Relaxed point defects in CoPS (P213)

Each is one defect in a periodic cell, named by the atoms that it adds and removes. Nearby atoms may have rearranged, and its site needn't be the most stable one. Unless it was free, the lattice is the bulk crystal's, which may come from another functional.

One S vacancy (Co32P32S31, charge -2, atomic moments summing to 2 μB), loosely relaxed in r2SCAN+rVV10:
95
Lattice="10.7797 0 0 0 10.7797 0 0 0 10.7797" pbc="T T T"
S 4.68 1.975 0.737
S 10.071 1.976 0.731
P 7.37 3.428 0.723
S 4.658 7.351 0.728
S 10.054 7.36 0.727
P 1.972 8.817 0.734
P 7.358 8.812 0.728
P 2.007 3.433 0.775
Co 4.081 4.068 1.31
Co 9.432 4.059 1.333
Co 4.031 9.455 1.342
Co 9.423 9.455 1.332
Co 1.38 1.369 1.37
Co 6.763 1.359 1.356
Co 1.364 6.754 1.361
Co 6.755 6.751 1.356
P 8.828 0.744 1.969
P 3.439 0.776 1.996
S 0.747 4.671 1.988
S 6.126 4.669 1.96
P 3.423 6.09 1.98
P 8.816 6.122 1.969
S 0.732 10.063 1.974
S 6.118 10.058 1.968
P 0.793 2.009 3.431
P 6.099 1.977 3.417
S 8.809 3.432 3.421
P 6.101 7.343 3.423
P 0.72 7.357 3.432
S 3.415 8.818 3.421
S 8.806 8.826 3.417
Co 9.467 1.349 4.027
Co 6.7 4.017 4.036
Co 4.035 6.718 4.007
Co 9.414 6.737 4.031
Co 4.08 1.304 4.068
Co 1.288 4.074 4.082
Co 1.33 9.424 4.056
Co 6.716 9.419 4.053
P 4.489 4.491 4.475
S 1.983 0.736 4.671
S 7.361 0.736 4.655
P 10.026 4.685 4.67
S 1.961 6.116 4.663
S 7.327 6.102 4.659
P 4.658 10.038 4.668
P 10.048 10.062 4.656
S 4.668 1.956 6.12
S 10.057 1.979 6.113
P 1.979 3.421 6.08
P 7.339 3.428 6.1
S 4.658 7.334 6.097
S 10.046 7.357 6.112
P 1.965 8.811 6.116
P 7.352 8.808 6.111
Co 4.014 4.035 6.703
Co 9.398 4.061 6.721
Co 6.742 6.747 6.745
Co 1.355 6.752 6.748
Co 4.028 9.436 6.723
Co 9.417 9.448 6.72
Co 1.363 1.362 6.751
Co 6.753 1.358 6.751
S 6.097 4.661 7.333
P 3.422 6.1 7.335
P 8.806 6.119 7.35
P 3.426 0.728 7.361
P 8.819 0.738 7.351
S 0.729 4.655 7.354
S 6.114 10.049 7.357
S 0.725 10.054 7.358
P 0.742 1.97 8.819
P 6.123 1.965 8.814
S 3.426 3.414 8.804
S 8.82 3.42 8.811
P 6.116 7.349 8.809
P 0.734 7.35 8.815
S 3.421 8.807 8.811
S 8.813 8.811 8.807
Co 4.061 1.33 9.426
Co 9.456 1.335 9.421
Co 6.729 4.027 9.431
Co 4.054 6.716 9.407
Co 9.446 6.723 9.417
Co 1.335 9.418 9.448
Co 6.725 9.414 9.443
Co 1.347 4.027 9.457
S 7.364 0.723 10.05
P 4.669 4.657 10.037
S 7.358 6.112 10.047
P 10.052 10.051 10.05
S 1.976 0.729 10.059
P 10.059 4.657 10.053
S 1.971 6.111 10.056
P 4.657 10.046 10.055

One S vacancy (Co32P32S31, charge +1, atomic moments summing to 0.7 μB), loosely relaxed in r2SCAN+rVV10:
95
Lattice="10.7797 0 0 0 10.7797 0 0 0 10.7797" pbc="T T T"
S 4.682 1.978 0.725
S 10.066 1.972 0.728
P 7.372 3.421 0.72
S 4.661 7.361 0.729
S 10.056 7.363 0.721
P 1.967 8.823 0.728
P 7.36 8.816 0.725
P 1.993 3.435 0.765
Co 4.079 4.076 1.271
Co 9.426 4.057 1.329
Co 9.422 9.448 1.333
Co 4.031 9.453 1.334
Co 1.377 1.377 1.375
Co 6.76 1.361 1.354
Co 1.357 6.758 1.358
Co 6.751 6.753 1.352
S 6.121 4.674 1.936
P 3.414 6.098 1.949
P 8.825 0.733 1.962
P 3.437 0.769 1.99
S 0.725 4.683 1.975
P 8.815 6.125 1.954
S 0.73 10.066 1.971
S 6.118 10.058 1.962
P 6.1 1.949 3.414
P 0.771 1.993 3.435
S 8.806 3.416 3.411
P 6.115 7.35 3.414
P 0.723 7.372 3.42
S 3.415 8.805 3.411
S 8.807 8.812 3.417
Co 9.454 1.337 4.029
Co 6.675 4.024 4.04
Co 4.041 6.676 4.019
Co 9.437 6.727 4.022
Co 6.717 9.42 4.049
Co 4.078 1.274 4.076
Co 1.277 4.08 4.073
Co 1.332 9.425 4.053
P 4.639 4.639 4.64
S 1.976 0.726 4.681
S 7.364 0.731 4.658
P 10.013 4.672 4.659
S 1.933 6.122 4.671
S 7.346 6.116 4.659
P 4.66 10.013 4.669
P 10.047 10.053 4.66
S 4.674 1.937 6.119
S 10.059 1.964 6.116
P 1.952 3.413 6.096
P 7.351 3.414 6.111
S 4.662 7.345 6.111
S 10.051 7.361 6.113
P 1.958 8.813 6.119
P 7.356 8.812 6.116
Co 6.755 1.354 6.748
Co 4.023 4.043 6.676
Co 9.422 4.053 6.715
Co 6.747 6.745 6.743
Co 4.026 9.437 6.724
Co 9.418 9.446 6.723
Co 1.363 1.356 6.757
Co 1.355 6.75 6.752
S 6.115 4.661 7.346
P 3.417 6.115 7.347
P 3.422 0.724 7.366
P 8.818 0.73 7.356
S 0.731 4.661 7.363
P 8.815 6.121 7.352
S 0.724 10.056 7.363
S 6.116 10.051 7.359
P 0.733 1.965 8.824
P 6.123 1.956 8.814
S 3.415 3.414 8.801
S 8.812 3.421 8.804
P 0.73 7.359 8.816
P 6.121 7.354 8.812
S 3.422 8.808 8.809
S 8.812 8.812 8.808
Co 4.055 1.331 9.422
Co 9.447 1.336 9.42
Co 6.727 4.023 9.435
Co 4.053 6.716 9.419
Co 9.446 6.725 9.415
Co 1.335 9.422 9.445
Co 6.725 9.417 9.443
Co 1.337 4.03 9.451
P 4.671 4.66 10.012
P 10.051 4.662 10.047
S 7.36 6.114 10.047
P 4.659 10.047 10.05
S 1.972 0.729 10.064
S 7.363 0.722 10.053
S 1.963 6.117 10.056
P 10.05 10.052 10.05

One S vacancy (Co32P32S31, charge -1, atomic moments summing to 1 μB), loosely relaxed in r2SCAN+rVV10:
95
Lattice="10.7797 0 0 0 10.7797 0 0 0 10.7797" pbc="T T T"
S 4.68 1.981 0.736
S 10.069 1.976 0.73
P 7.375 3.425 0.723
S 4.66 7.359 0.729
S 10.054 7.363 0.725
P 1.97 8.819 0.734
P 7.358 8.815 0.728
P 1.999 3.435 0.77
Co 4.078 4.076 1.313
Co 9.433 4.061 1.332
Co 4.03 9.46 1.339
Co 9.421 9.454 1.332
Co 1.377 1.371 1.372
Co 6.76 1.36 1.356
Co 1.36 6.754 1.357
Co 6.755 6.754 1.354
P 8.826 0.742 1.968
P 3.438 0.777 1.996
S 0.744 4.675 1.982
S 6.132 4.672 1.952
P 3.42 6.104 1.973
P 8.817 6.124 1.966
S 0.731 10.063 1.974
S 6.118 10.059 1.967
P 0.786 2.002 3.433
P 6.106 1.974 3.42
S 8.819 3.427 3.418
P 6.103 7.343 3.423
P 0.72 7.362 3.427
S 3.415 8.816 3.418
S 8.807 8.821 3.419
Co 9.466 1.345 4.029
Co 6.708 4.017 4.034
Co 4.036 6.707 4.007
Co 9.424 6.735 4.029
Co 4.076 1.312 4.073
Co 1.288 4.071 4.076
Co 1.332 9.424 4.057
Co 6.716 9.421 4.052
P 4.508 4.491 4.48
S 1.979 0.736 4.674
S 7.362 0.733 4.657
P 10.028 4.68 4.668
S 1.953 6.116 4.662
S 7.331 6.103 4.659
P 4.656 10.037 4.664
P 10.049 10.059 4.658
S 4.67 1.953 6.127
S 10.056 1.974 6.115
P 1.973 3.416 6.084
P 7.341 3.425 6.099
S 4.661 7.332 6.095
S 10.048 7.358 6.114
P 1.962 8.811 6.117
P 7.353 8.809 6.112
Co 4.011 4.035 6.701
Co 9.404 4.057 6.721
Co 1.356 6.748 6.747
Co 6.744 6.747 6.744
Co 4.027 9.436 6.724
Co 9.418 9.446 6.722
Co 1.36 1.359 6.753
Co 6.754 1.357 6.75
S 6.098 4.662 7.332
P 3.423 6.1 7.337
P 3.423 0.726 7.363
P 8.818 0.735 7.352
S 0.727 4.655 7.354
P 8.809 6.119 7.351
S 6.115 10.049 7.357
S 0.725 10.054 7.361
P 0.739 1.969 8.82
P 6.126 1.963 8.814
S 3.421 3.417 8.809
S 8.815 3.421 8.809
P 0.733 7.352 8.813
P 6.119 7.351 8.81
S 3.424 8.804 8.809
S 8.813 8.811 8.808
Co 4.06 1.331 9.424
Co 9.453 1.334 9.42
Co 6.726 4.026 9.437
Co 4.055 6.715 9.417
Co 9.447 6.724 9.417
Co 1.337 9.417 9.448
Co 6.726 9.417 9.443
Co 1.344 4.029 9.455
P 4.666 4.653 10.037
S 7.359 6.114 10.047
S 1.976 0.728 10.06
S 7.365 0.724 10.052
P 10.057 4.659 10.05
S 1.967 6.114 10.056
P 4.658 10.047 10.053
P 10.052 10.051 10.05

One S vacancy (Co32P32S31, charge -3, atomic moments summing to 2.9 μB), relaxed in r2SCAN+rVV10:
95
Lattice="10.7797 0 0 0 10.7797 0 0 0 10.7797" pbc="T T T"
S 4.671 1.988 0.741
S 10.064 1.976 0.73
P 7.359 3.432 0.721
S 4.654 7.354 0.731
S 10.054 7.359 0.727
P 1.974 8.818 0.739
P 7.352 8.814 0.731
P 2.011 3.433 0.784
Co 4.073 4.083 1.293
Co 9.427 4.06 1.333
Co 4.029 9.462 1.347
Co 9.423 9.455 1.331
Co 1.373 1.371 1.369
Co 6.756 1.362 1.36
Co 6.754 6.749 1.356
Co 1.364 6.753 1.361
P 8.822 0.744 1.969
P 3.434 0.787 2.007
S 0.742 4.671 1.986
S 6.114 4.666 1.965
P 3.424 6.083 1.983
P 8.813 6.121 1.967
S 0.733 10.064 1.975
S 6.113 10.056 1.976
P 0.789 2.008 3.432
P 6.085 1.982 3.422
S 8.806 3.432 3.418
P 6.099 7.336 3.423
P 0.726 7.358 3.432
S 3.422 8.806 3.429
S 8.814 8.825 3.415
Co 9.463 1.349 4.025
Co 6.707 4.015 4.033
Co 4.037 6.708 4.012
Co 9.42 6.734 4.029
Co 4.083 1.292 4.07
Co 1.292 4.073 4.08
Co 1.335 9.426 4.058
Co 6.723 9.397 4.054
P 4.482 4.479 4.479
S 1.987 0.743 4.668
S 7.354 0.731 4.65
P 10.028 4.68 4.669
S 1.964 6.113 4.664
S 7.33 6.1 4.656
P 4.67 10.029 4.679
P 10.052 10.062 4.654
S 4.664 1.965 6.113
S 10.055 1.977 6.11
P 1.985 3.422 6.079
P 7.338 3.425 6.095
S 4.66 7.33 6.096
S 10.047 7.356 6.111
P 1.972 8.812 6.115
P 7.351 8.806 6.11
Co 6.749 1.358 6.749
Co 4.015 4.037 6.705
Co 9.398 4.057 6.721
Co 6.746 6.747 6.744
Co 1.357 6.753 6.748
Co 4.031 9.42 6.732
Co 9.419 9.447 6.72
Co 1.363 1.364 6.751
P 8.816 0.737 7.348
S 6.098 4.66 7.329
P 3.425 6.1 7.334
P 8.807 6.116 7.348
P 3.431 0.726 7.356
S 0.732 4.655 7.353
S 6.113 10.047 7.356
S 0.729 10.054 7.358
P 0.745 1.972 8.819
P 6.121 1.97 8.811
S 3.43 3.423 8.8
S 8.826 3.42 8.809
P 0.736 7.351 8.816
P 6.116 7.351 8.807
S 3.42 8.813 8.822
S 8.813 8.812 8.807
Co 4.061 1.335 9.425
Co 9.457 1.334 9.418
Co 6.733 4.03 9.416
Co 4.057 6.723 9.396
Co 9.447 6.724 9.415
Co 6.726 9.416 9.443
Co 1.348 4.028 9.461
Co 1.333 9.42 9.452
P 4.678 4.67 10.029
S 7.356 6.112 10.044
S 1.977 0.732 10.061
S 7.36 0.728 10.05
P 10.06 4.656 10.053
S 1.977 6.111 10.054
P 4.655 10.052 10.06
P 10.052 10.052 10.051

One interstitial Co atom (Co33P32S32, charge +1, atomic moments summing to 1.9 μB), loosely relaxed in r2SCAN+rVV10:
97
Lattice="10.7797 0 0 0 10.7797 0 0 0 10.7797" pbc="T T T"
Co 0.794 4.872 0.373
P 2.096 3.263 0.585
S 4.687 1.949 0.711
S 10.064 1.974 0.729
P 7.338 3.419 0.716
S 4.67 7.36 0.73
P 7.354 8.817 0.728
P 1.978 8.858 0.735
S 10.04 7.393 0.751
Co 1.376 1.342 1.346
Co 4.039 4.038 1.307
Co 4.039 9.448 1.33
Co 9.413 9.455 1.337
Co 6.76 1.356 1.352
Co 9.382 4.082 1.366
Co 1.363 6.849 1.44
Co 6.741 6.756 1.359
P 3.439 0.722 1.958
P 8.82 0.74 1.961
S 6.111 4.667 1.965
P 3.435 6.13 1.982
P 8.778 6.158 1.986
S 0.72 10.066 1.983
S 6.119 10.056 1.969
S 0.552 4.827 2.328
P 0.742 1.968 3.413
P 6.12 1.962 3.416
S 3.411 3.422 3.398
S 8.792 3.423 3.432
P 6.115 7.358 3.426
S 3.424 8.813 3.42
S 8.807 8.822 3.424
P 0.721 7.39 3.489
Co 4.057 1.333 4.016
Co 9.448 1.34 4.022
Co 6.716 4.025 4.045
Co 4.058 6.724 4.035
Co 1.341 4.017 4.105
Co 9.429 6.741 4.058
Co 1.338 9.426 4.068
Co 6.725 9.417 4.053
S 1.975 0.721 4.648
P 4.653 4.654 4.644
S 7.361 0.722 4.653
P 10.014 4.66 4.709
S 1.977 6.118 4.701
S 7.345 6.113 4.664
P 4.661 10.048 4.655
P 10.049 10.055 4.663
S 4.671 1.956 6.096
S 10.059 1.955 6.106
P 1.982 3.39 6.118
P 7.345 3.413 6.104
S 4.669 7.351 6.115
S 10.052 7.356 6.131
P 1.974 8.805 6.119
P 7.357 8.808 6.113
Co 1.367 1.324 6.727
Co 6.753 1.349 6.737
Co 4.045 4.038 6.705
Co 9.406 4.038 6.721
Co 6.748 6.743 6.745
Co 4.037 9.433 6.718
Co 9.422 9.436 6.724
Co 1.364 6.738 6.76
P 3.433 0.71 7.334
P 8.814 0.715 7.34
S 0.72 4.633 7.333
S 6.112 4.656 7.345
P 8.802 6.114 7.348
S 0.728 10.037 7.348
P 3.435 6.104 7.35
S 6.119 10.046 7.354
S 3.468 3.376 8.748
P 0.74 1.886 8.759
P 6.124 1.942 8.801
S 8.765 3.36 8.761
P 0.711 7.368 8.797
P 6.129 7.355 8.804
S 3.43 8.806 8.802
S 8.811 8.809 8.807
Co 1.413 3.865 9.265
Co 4.073 1.31 9.398
Co 9.453 1.319 9.409
Co 6.709 4.013 9.427
Co 4.078 6.726 9.411
Co 9.428 6.72 9.411
Co 1.333 9.413 9.439
Co 6.731 9.411 9.439
S 1.98 0.684 10.03
S 7.367 0.714 10.047
P 9.891 4.644 9.974
P 4.655 4.65 10.032
P 4.67 10.037 10.045
S 7.342 6.112 10.052
S 2.029 6.24 10.055
P 10.05 10.043 10.052

One interstitial Co atom (Co33P32S32, charge +3, atomic moments summing to 3.8 μB), loosely relaxed in r2SCAN+rVV10:
97
Lattice="10.7797 0 0 0 10.7797 0 0 0 10.7797" pbc="T T T"
Co 3.014 5.108 0.344
S 4.703 1.842 0.699
S 10.042 1.953 0.725
P 1.784 3.359 0.714
P 7.386 3.397 0.735
S 4.706 7.374 0.724
S 10.042 7.371 0.713
P 1.956 8.849 0.705
P 7.363 8.817 0.724
Co 9.424 4.052 1.332
Co 1.349 6.779 1.344
Co 4.025 9.426 1.333
Co 9.425 9.444 1.331
Co 1.371 1.331 1.366
Co 6.766 1.332 1.359
Co 6.764 6.752 1.36
Co 4.245 3.826 1.525
P 3.434 0.694 1.982
P 8.821 0.715 1.975
S 0.691 4.664 2.005
S 6.217 4.675 2.003
P 8.826 6.122 1.961
S 6.122 10.04 1.976
S 0.717 10.052 1.972
P 3.417 6.327 2.072
P 0.726 1.948 3.439
P 6.136 1.948 3.435
S 8.817 3.41 3.424
P 0.723 7.366 3.43
P 6.14 7.359 3.442
S 3.422 8.831 3.438
S 8.812 8.808 3.414
S 3.408 3.389 3.517
Co 4.063 1.318 4.044
Co 9.447 1.328 4.03
Co 9.444 6.722 4.021
Co 1.334 9.424 4.047
Co 1.328 4.029 4.059
Co 6.746 4.022 4.065
Co 4.071 6.727 4.073
Co 6.732 9.414 4.057
S 1.971 0.719 4.671
S 7.369 0.712 4.669
P 4.68 4.655 4.686
P 10.039 4.658 4.665
S 1.962 6.116 4.667
S 7.37 6.11 4.671
P 4.675 10.045 4.672
P 10.045 10.047 4.657
S 4.675 1.958 6.115
S 10.054 1.969 6.113
P 1.959 3.421 6.121
P 7.367 3.406 6.119
S 4.671 7.361 6.126
S 10.032 7.363 6.092
P 1.961 8.822 6.103
P 7.356 8.81 6.116
Co 6.757 1.349 6.746
Co 1.36 1.365 6.744
Co 4.031 4.05 6.723
Co 9.414 4.052 6.726
Co 6.743 6.742 6.745
Co 1.332 6.767 6.72
Co 4.03 9.437 6.719
Co 9.415 9.447 6.717
P 3.424 0.719 7.337
P 8.816 0.729 7.349
S 0.708 4.671 7.343
S 6.127 4.655 7.343
P 3.401 6.12 7.321
P 8.799 6.121 7.34
S 0.718 10.074 7.336
S 6.113 10.047 7.356
P 0.612 7.464 8.702
P 6.14 1.938 8.802
P 0.723 1.959 8.805
S 3.416 3.37 8.761
S 8.816 3.412 8.803
P 6.119 7.351 8.806
S 3.409 8.814 8.788
S 8.785 8.826 8.799
Co 4.057 1.31 9.402
Co 9.443 1.337 9.418
Co 6.754 4.008 9.447
Co 1.315 4.05 9.424
Co 4.022 6.728 9.395
Co 9.411 6.747 9.396
Co 1.312 9.443 9.414
Co 6.714 9.412 9.44
P 4.72 4.627 9.878
S 1.823 6.251 9.91
S 1.97 0.719 10.04
P 10.018 4.68 10.042
P 4.656 10.027 10.041
P 10.035 10.058 10.042
S 7.368 0.707 10.051
S 7.357 6.114 10.053

One interstitial Co atom (Co33P32S32, charge -1), relaxed in r2SCAN+rVV10:
97
Lattice="10.7797 0 0 0 10.7797 0 0 0 10.7797" pbc="T T T"
Co 0.889 4.898 0.439
P 2.081 3.268 0.569
S 4.686 1.951 0.709
S 10.062 1.978 0.728
P 7.349 3.423 0.716
S 4.659 7.353 0.726
P 1.971 8.825 0.729
P 7.354 8.812 0.727
S 10.048 7.387 0.754
Co 1.374 1.339 1.343
Co 4.046 4.034 1.306
Co 4.035 9.448 1.329
Co 9.408 9.452 1.337
Co 6.755 1.356 1.352
Co 9.369 4.062 1.35
Co 6.741 6.758 1.357
Co 1.35 6.894 1.489
P 3.433 0.722 1.95
P 8.822 0.74 1.957
S 6.11 4.666 1.962
P 3.407 6.134 1.967
P 8.781 6.142 1.982
S 0.723 10.067 1.973
S 6.116 10.052 1.967
S 0.518 4.871 2.359
P 0.743 1.979 3.406
P 6.121 1.964 3.414
S 3.408 3.424 3.391
S 8.799 3.426 3.431
P 6.111 7.354 3.423
S 3.418 8.813 3.42
S 8.806 8.821 3.425
P 0.713 7.395 3.495
Co 4.058 1.334 4.012
Co 9.45 1.34 4.023
Co 6.716 4.025 4.049
Co 4.056 6.724 4.028
Co 1.345 4.014 4.116
Co 9.419 6.749 4.07
Co 1.334 9.431 4.074
Co 6.722 9.417 4.054
S 1.971 0.728 4.641
P 4.65 4.653 4.64
S 7.359 0.724 4.654
P 10.021 4.664 4.71
S 1.973 6.119 4.701
S 7.341 6.113 4.666
P 4.657 10.047 4.655
P 10.05 10.057 4.662
S 4.667 1.957 6.097
S 10.058 1.959 6.108
P 1.98 3.391 6.116
P 7.351 3.415 6.11
S 4.665 7.349 6.114
S 10.048 7.358 6.131
P 1.968 8.808 6.116
P 7.355 8.807 6.115
Co 1.362 1.322 6.728
Co 6.751 1.35 6.739
Co 4.047 4.039 6.705
Co 9.405 4.038 6.722
Co 1.361 6.746 6.743
Co 6.749 6.744 6.748
Co 4.032 9.434 6.72
Co 9.418 9.44 6.723
P 3.425 0.714 7.338
P 8.815 0.72 7.347
S 0.72 4.645 7.319
S 6.117 4.656 7.347
P 3.429 6.102 7.345
S 0.726 10.037 7.349
P 8.806 6.11 7.354
S 6.115 10.045 7.356
P 0.731 1.901 8.767
P 6.126 1.951 8.805
S 3.461 3.391 8.753
S 8.796 3.385 8.789
P 0.718 7.349 8.792
P 6.124 7.347 8.812
S 3.42 8.793 8.806
S 8.81 8.808 8.81
Co 1.4 3.891 9.224
Co 4.072 1.31 9.396
Co 9.449 1.313 9.411
Co 6.722 4.016 9.43
Co 4.068 6.713 9.408
Co 9.434 6.717 9.403
Co 1.331 9.403 9.438
Co 6.726 9.41 9.441
S 1.971 0.678 10.028
S 7.362 0.717 10.049
P 4.665 4.644 10.031
P 10.027 4.662 9.994
S 1.999 6.109 9.976
P 4.661 10.034 10.044
S 7.357 6.107 10.052
P 10.05 10.04 10.051

One interstitial Co atom (Co33P32S32, charge +2, atomic moments summing to 1 μB), loosely relaxed in r2SCAN+rVV10:
97
Lattice="10.7797 0 0 0 10.7797 0 0 0 10.7797" pbc="T T T"
Co 0.774 4.873 0.299
P 2.107 3.267 0.587
S 4.692 1.943 0.709
S 10.071 1.977 0.725
P 7.339 3.421 0.719
S 4.671 7.358 0.737
P 7.352 8.823 0.73
P 1.974 8.872 0.746
S 10.029 7.407 0.753
Co 1.383 1.347 1.343
Co 4.042 4.034 1.311
Co 4.038 9.442 1.333
Co 9.413 9.464 1.34
Co 6.768 1.358 1.352
Co 9.41 4.1 1.357
Co 1.357 6.834 1.422
Co 6.74 6.759 1.364
P 3.444 0.719 1.961
P 8.823 0.746 1.961
S 6.116 4.668 1.967
P 3.443 6.123 1.989
P 8.781 6.169 1.994
S 0.719 10.072 1.989
S 6.119 10.059 1.97
S 0.587 4.812 2.282
P 0.746 1.962 3.41
P 6.124 1.962 3.416
S 3.42 3.418 3.401
S 8.798 3.431 3.426
P 6.114 7.361 3.433
S 3.424 8.81 3.424
S 8.806 8.827 3.425
P 0.72 7.391 3.492
Co 4.061 1.331 4.016
Co 9.452 1.346 4.017
Co 6.72 4.027 4.043
Co 4.055 6.72 4.041
Co 1.341 4.024 4.082
Co 9.431 6.744 4.06
Co 1.338 9.425 4.068
Co 6.725 9.42 4.053
S 1.981 0.718 4.644
P 4.656 4.652 4.647
S 7.366 0.724 4.652
P 10.019 4.668 4.702
S 1.975 6.117 4.702
S 7.345 6.116 4.668
P 4.663 10.045 4.657
P 10.049 10.058 4.663
S 4.676 1.951 6.093
S 10.061 1.958 6.101
P 1.981 3.388 6.105
P 7.347 3.416 6.102
S 4.662 7.344 6.12
S 10.049 7.358 6.135
P 1.974 8.798 6.119
P 7.353 8.81 6.113
Co 1.372 1.316 6.716
Co 6.758 1.35 6.735
Co 4.043 4.029 6.702
Co 9.411 4.044 6.722
Co 6.739 6.744 6.748
Co 4.037 9.424 6.718
Co 9.42 9.439 6.724
Co 1.359 6.728 6.772
P 3.44 0.699 7.327
P 8.818 0.72 7.337
S 0.723 4.615 7.344
S 6.109 4.654 7.344
P 8.794 6.121 7.348
S 0.727 10.03 7.346
P 3.427 6.094 7.357
S 6.118 10.047 7.353
P 0.761 1.845 8.738
S 3.481 3.341 8.737
P 6.134 1.939 8.798
S 8.777 3.366 8.758
P 0.694 7.374 8.799
P 6.112 7.361 8.803
S 3.427 8.801 8.803
S 8.804 8.822 8.804
Co 1.447 3.795 9.266
Co 4.081 1.298 9.397
Co 9.466 1.331 9.409
Co 6.706 4.014 9.426
Co 4.053 6.714 9.425
Co 9.405 6.74 9.416
Co 1.329 9.414 9.441
Co 6.729 9.413 9.439
S 1.993 0.674 10.033
S 7.375 0.715 10.046
P 4.641 4.641 10.035
P 9.8 4.691 10.007
P 4.673 10.029 10.047
S 7.317 6.123 10.056
S 2.009 6.314 10.136
P 10.05 10.048 10.053

One interstitial Co atom (Co33P32S32, charge +4, atomic moments summing to 1.2 μB), relaxed in r2SCAN+rVV10:
97
Lattice="10.7797 0 0 0 10.7797 0 0 0 10.7797" pbc="T T T"
Co 3.037 5.049 0.342
S 4.716 1.845 0.72
S 10.04 1.954 0.726
P 1.769 3.362 0.721
P 7.381 3.387 0.725
S 4.7 7.411 0.719
S 10.044 7.372 0.709
P 1.958 8.843 0.704
P 7.369 8.816 0.727
Co 9.417 4.056 1.329
Co 1.346 6.759 1.334
Co 4.033 9.447 1.327
Co 9.425 9.441 1.329
Co 1.368 1.335 1.373
Co 6.773 1.326 1.36
Co 6.747 6.747 1.353
Co 4.264 3.811 1.579
P 3.427 0.702 1.987
P 8.828 0.711 1.979
S 0.672 4.665 2.007
S 6.24 4.665 2.003
P 8.825 6.128 1.957
P 3.419 6.316 2.023
S 0.722 10.047 1.973
S 6.124 10.038 1.976
P 0.719 1.941 3.439
P 6.142 1.941 3.438
S 8.819 3.41 3.42
P 0.724 7.364 3.423
P 6.138 7.36 3.438
S 3.424 8.829 3.43
S 8.814 8.806 3.411
S 3.402 3.377 3.548
Co 9.444 1.329 4.038
Co 9.445 6.722 4.017
Co 1.338 9.42 4.048
Co 4.06 1.32 4.051
Co 1.325 4.028 4.05
Co 6.75 4.015 4.061
Co 4.068 6.721 4.052
Co 6.734 9.414 4.056
S 1.966 0.717 4.676
S 7.37 0.709 4.67
P 4.688 4.659 4.677
P 10.033 4.658 4.668
S 1.956 6.118 4.664
S 7.367 6.111 4.668
P 4.676 10.038 4.672
P 10.047 10.045 4.657
S 4.672 1.959 6.121
S 10.055 1.97 6.117
P 1.946 3.427 6.125
P 7.368 3.406 6.122
S 4.665 7.36 6.12
S 10.034 7.362 6.091
P 1.953 8.824 6.106
P 7.352 8.811 6.116
Co 6.756 1.346 6.743
Co 4.023 4.049 6.713
Co 9.414 4.054 6.725
Co 6.741 6.742 6.743
Co 1.332 6.767 6.72
Co 4.027 9.436 6.718
Co 9.414 9.445 6.716
Co 1.363 1.367 6.751
P 3.427 0.711 7.338
S 0.704 4.676 7.35
S 6.121 4.658 7.336
P 3.399 6.126 7.327
P 8.8 6.123 7.342
S 0.716 10.076 7.345
P 8.82 0.729 7.353
S 6.113 10.048 7.358
S 3.413 3.385 8.748
P 0.627 7.455 8.71
P 6.135 1.937 8.797
P 0.72 1.962 8.809
S 8.813 3.417 8.804
P 6.118 7.352 8.802
S 3.408 8.82 8.791
S 8.79 8.825 8.798
Co 4.051 1.335 9.41
Co 9.439 1.341 9.42
Co 6.745 4.01 9.443
Co 1.326 4.051 9.429
Co 4.028 6.737 9.406
Co 9.417 6.745 9.396
Co 1.315 9.443 9.419
Co 6.716 9.411 9.441
P 4.709 4.668 9.842
S 1.845 6.235 9.931
S 1.965 0.723 10.045
S 7.366 0.706 10.048
P 10.025 4.68 10.04
S 7.358 6.117 10.049
P 4.655 10.042 10.032
P 10.036 10.059 10.043

One interstitial P atom (Co32P33S32, charge +1), loosely relaxed in r2SCAN+rVV10:
97
Lattice="10.7797 0 0 0 10.7797 0 0 0 10.7797" pbc="T T T"
P 2.179 3.206 0.568
P 0.817 4.745 0.623
S 4.7 1.944 0.711
S 10.062 1.969 0.726
P 7.337 3.41 0.713
S 4.661 7.357 0.707
S 10.036 7.384 0.729
P 1.977 8.839 0.711
P 7.354 8.816 0.72
Co 4.074 4.049 1.311
Co 9.367 4.043 1.343
Co 1.357 6.784 1.334
Co 6.733 6.76 1.344
Co 4.035 9.437 1.321
Co 9.415 9.455 1.336
Co 1.37 1.326 1.36
Co 6.76 1.351 1.355
P 3.441 0.711 1.96
P 8.818 0.737 1.969
S 6.115 4.671 1.963
P 3.424 6.109 1.952
P 8.754 6.152 1.972
S 0.721 10.049 1.974
S 6.117 10.054 1.962
S 0.355 4.887 2.564
P 0.74 1.958 3.426
P 6.118 1.962 3.418
S 3.41 3.418 3.398
P 6.108 7.362 3.413
S 3.422 8.81 3.409
S 8.799 8.827 3.421
S 8.78 3.418 3.46
P 0.71 7.391 3.456
Co 4.057 1.33 4.017
Co 9.448 1.338 4.034
Co 6.711 4.028 4.048
Co 4.048 6.723 4.013
Co 6.72 9.422 4.046
Co 1.355 3.987 4.142
Co 9.403 6.758 4.063
Co 1.339 9.423 4.051
P 4.649 4.655 4.64
P 4.659 10.049 4.649
S 1.974 0.715 4.657
S 7.358 0.723 4.657
S 1.969 6.121 4.683
S 7.333 6.119 4.662
P 10.048 10.054 4.662
P 9.984 4.661 4.753
S 4.669 1.962 6.099
S 10.056 1.958 6.121
P 1.99 3.387 6.146
P 7.343 3.413 6.114
S 4.672 7.361 6.092
S 10.045 7.365 6.123
P 1.972 8.809 6.108
P 7.356 8.814 6.108
Co 1.366 1.335 6.746
Co 6.748 1.351 6.738
Co 4.05 4.049 6.706
Co 9.397 4.038 6.75
Co 1.359 6.748 6.735
Co 6.751 6.751 6.738
Co 4.034 9.441 6.708
Co 9.419 9.442 6.725
P 3.433 0.719 7.34
P 8.811 0.721 7.348
S 0.712 4.652 7.332
S 6.116 4.663 7.346
P 3.44 6.117 7.322
S 0.726 10.043 7.349
S 6.116 10.05 7.349
P 8.801 6.12 7.353
P 0.733 1.924 8.784
P 6.128 1.951 8.8
S 3.474 3.402 8.751
S 8.773 3.37 8.78
P 0.719 7.373 8.781
P 6.143 7.361 8.795
S 3.439 8.814 8.786
S 8.815 8.811 8.806
Co 1.371 3.965 9.302
Co 4.073 1.319 9.401
Co 9.448 1.325 9.415
Co 6.733 4.016 9.425
Co 4.093 6.743 9.379
Co 9.442 6.735 9.408
Co 1.339 9.41 9.426
Co 6.737 9.418 9.433
S 2.077 6.181 9.923
S 1.977 0.686 10.027
S 7.367 0.716 10.048
P 4.686 4.656 10.019
P 9.997 4.69 10.008
S 7.358 6.115 10.044
P 4.673 10.042 10.038
P 10.054 10.047 10.048
